Relaxed point defects in Cu3PS4 (Pmn21)

Each is one defect in a periodic cell, named by the atoms that it adds and removes. Nearby atoms may have rearranged, and its site needn't be the most stable one. Unless it was free, the lattice is the bulk crystal's, which may come from another functional.

One Cu vacancy (Cu23P8S32), relaxed in r2SCAN:
63
Lattice="7.2197 6.2916 -6.0385 14.4394 0 -12.0769 0 0 -12.0769" pbc="T T T"
Cu 16.275 4.222 -24.214
S 16.375 2.071 -23.466
S 18.044 5.437 -23.425
S 14.439 5.153 -23.227
Cu 12.651 2.026 -21.217
Cu 16.227 2.026 -21.217
P 14.439 5.183 -21.143
Cu 18.051 5.348 -21.146
S 14.439 0.855 -20.415
S 12.726 4.195 -20.44
S 16.152 4.195 -20.44
S 10.824 1.125 -20.2
Cu 14.439 0.945 -18.15
Cu 12.607 4.248 -18.176
Cu 16.272 4.248 -18.176
Cu 9.008 4.282 -18.161
P 10.826 1.103 -18.115
S 9.112 2.104 -17.42
S 12.542 2.084 -17.407
S 16.337 2.084 -17.407
S 10.834 5.442 -17.394
S 18.045 5.442 -17.394
S 14.439 5.156 -17.181
S 7.22 5.267 -17.175
Cu 5.434 2.047 -15.157
Cu 9.005 2.047 -15.157
Cu 12.687 2.007 -15.136
Cu 16.192 2.007 -15.136
P 7.22 5.19 -15.143
P 14.439 5.187 -15.095
Cu 10.831 5.335 -15.124
Cu 18.048 5.335 -15.124
S 7.22 0.85 -14.383
S 5.508 4.207 -14.398
S 8.931 4.207 -14.398
S 12.728 4.192 -14.401
S 16.151 4.192 -14.401
S 14.439 0.821 -14.304
S 3.618 1.137 -14.152
S 10.822 1.137 -14.152
Cu 7.22 0.939 -12.113
P 3.613 1.131 -12.056
P 10.826 1.131 -12.056
Cu 12.604 4.222 -12.137
Cu 5.395 4.251 -12.137
Cu 9.044 4.251 -12.137
S 5.362 2.084 -11.383
S 9.078 2.084 -11.383
S 12.504 2.071 -11.389
S 10.834 5.437 -11.348
S 7.22 5.168 -11.15
Cu 5.443 2.058 -9.117
Cu 8.997 2.058 -9.117
P 7.22 5.242 -9.06
Cu 10.828 5.348 -9.069
S 5.513 4.215 -8.356
S 8.926 4.215 -8.356
S 7.22 0.853 -8.329
S 3.616 1.125 -8.123
Cu 7.22 0.95 -6.054
Cu 5.431 4.282 -6.084
P 3.613 1.103 -6.038
S 5.328 2.104 -5.343

Si in place of one P atom (Cu60P19S80Si, charge -1), relaxed in r2SCAN:
160
Lattice="-14.4394 0 0 -7.2197 -6.2916 12.0769 -7.2197 12.5832 6.0385" pbc="T T T"
P -14.436 -1.095 3.017
P -7.215 -1.102 3.014
Cu -10.819 -0.96 2.988
Cu -3.594 -0.959 2.989
Cu -16.234 2.035 2.95
Cu -12.651 2.035 2.955
Cu -9.013 2.037 2.954
Cu -5.433 2.043 2.955
Si -14.435 5.189 3.02
P -7.216 5.182 3.02
Cu -10.822 5.339 2.993
Cu -3.595 5.338 2.993
S -14.44 0.85 3.727
S -7.219 0.846 3.733
S -16.185 4.182 3.725
S -12.681 4.185 3.723
S -8.921 4.204 3.71
S -5.506 4.209 3.709
S -7.221 7.133 3.738
S -14.438 7.186 3.753
S -10.824 1.101 3.963
S -3.617 1.103 3.961
S -18.053 7.416 3.959
S -10.832 7.416 3.96
Cu -16.272 -2.036 5.973
Cu -12.622 -2.037 5.975
Cu -9.052 -2.037 5.971
Cu -5.4 -2.038 5.971
Cu -14.44 0.955 6.001
Cu -7.219 0.96 6.007
P -18.048 1.097 6.031
P -10.833 1.096 6.033
Cu -16.279 4.248 5.98
Cu -12.614 4.245 5.982
Cu -9.058 4.258 5.971
Cu -5.397 4.258 5.972
Cu -7.219 7.245 6.01
Cu -14.432 7.261 6.015
P -18.049 7.394 6.031
P -10.828 7.395 6.032
Cu -19.843 10.547 5.974
Cu -16.269 10.543 5.97
Cu -12.622 10.545 5.972
Cu -9.049 10.549 5.973
S -16.346 2.085 6.737
S -12.534 2.083 6.739
S -9.126 2.092 6.727
S -5.315 2.092 6.728
S -19.762 8.384 6.731
S -16.348 8.385 6.739
S -12.525 8.388 6.742
S -9.116 8.387 6.73
S -18.054 -0.85 6.759
S -10.832 -0.852 6.759
S -18.054 5.453 6.766
S -10.832 5.453 6.766
S -18.051 11.736 6.754
S -10.833 11.737 6.754
S -14.444 -1.118 6.978
S -7.224 -1.117 6.965
S -14.444 5.176 6.969
S -7.225 5.17 6.978
S -21.663 11.472 6.978
S -14.444 11.467 6.977
Cu -19.882 -4.255 8.989
Cu -16.231 -4.254 8.989
Cu -9.007 -4.259 8.988
Cu -12.656 -4.249 8.992
P -7.216 -1.097 9.046
Cu -18.037 -0.95 9.029
Cu -10.817 -0.949 9.029
Cu -19.874 2.039 8.988
Cu -16.229 2.029 8.993
Cu -12.656 2.031 8.996
Cu -9.012 2.034 8.986
P -14.434 5.188 9.038
Cu -18.037 5.339 9.033
Cu -10.815 5.338 9.033
Cu -19.879 8.329 8.99
Cu -16.23 8.322 8.993
Cu -12.656 8.326 8.996
Cu -9.009 8.325 8.988
P -14.436 -1.101 9.055
P -21.655 5.188 9.054
S -19.944 -2.089 9.734
S -8.921 -2.092 9.736
S -12.726 4.199 9.749
S -16.139 10.487 9.75
S -12.726 10.491 9.747
S -16.141 -2.091 9.752
S -12.725 -2.086 9.75
S -14.44 0.843 9.782
S -7.22 0.85 9.764
S -19.946 4.201 9.753
S -16.138 4.197 9.751
S -8.918 4.197 9.755
S -21.659 7.135 9.778
S -14.44 7.133 9.776
S -23.358 10.486 9.752
S -19.947 10.49 9.75
S -18.054 -5.167 9.994
S -10.83 -5.168 9.994
S -18.052 1.121 9.995
S -10.83 1.12 9.996
S -18.053 7.411 9.996
S -10.829 7.41 9.997
Cu -19.837 -2.034 11.997
Cu -16.276 -2.035 12.013
Cu -12.616 -2.034 12.014
Cu -9.052 -2.032 11.997
Cu -21.66 0.946 12.042
Cu -23.492 4.248 12.017
Cu -19.842 4.248 12.017
Cu -16.271 4.257 12.009
Cu -12.622 4.254 12.011
Cu -14.441 7.242 12.046
Cu -21.655 -5.321 12.058
Cu -14.438 -5.331 12.051
P -18.058 -5.189 12.073
P -10.821 -5.188 12.073
Cu -14.441 0.953 12.056
P -18.054 1.101 12.075
P -10.828 1.1 12.076
Cu -21.66 7.246 12.05
P -18.05 7.393 12.071
P -10.832 7.393 12.071
S -19.747 -4.189 12.771
S -16.346 -4.2 12.769
S -12.533 -4.201 12.77
S -9.128 -4.188 12.767
S -18.052 -0.839 12.797
S -10.832 -0.84 12.797
S -23.563 2.089 12.77
S -19.758 2.088 12.77
S -16.342 2.095 12.77
S -12.54 2.092 12.771
S -18.054 5.447 12.792
S -10.833 5.447 12.792
S -23.565 8.385 12.77
S -19.756 8.383 12.771
S -16.344 8.383 12.767
S -12.539 8.381 12.767
S -21.662 -1.128 12.967
S -14.444 -1.124 13.018
S -21.664 5.176 13.019
S -14.444 5.174 13.017
Cu -23.449 2.04 15.029
Cu -16.23 2.033 15.031
Cu -12.658 2.037 15.032
Cu -19.875 2.052 15.031
P -21.657 5.198 15.098
P -14.436 5.193 15.094
Cu -25.258 5.346 15.064
Cu -18.037 5.344 15.064
S -23.363 4.214 15.787
S -19.945 4.22 15.787
S -16.14 4.201 15.788
S -12.726 4.205 15.787
S -21.66 7.15 15.815
S -14.441 7.139 15.82
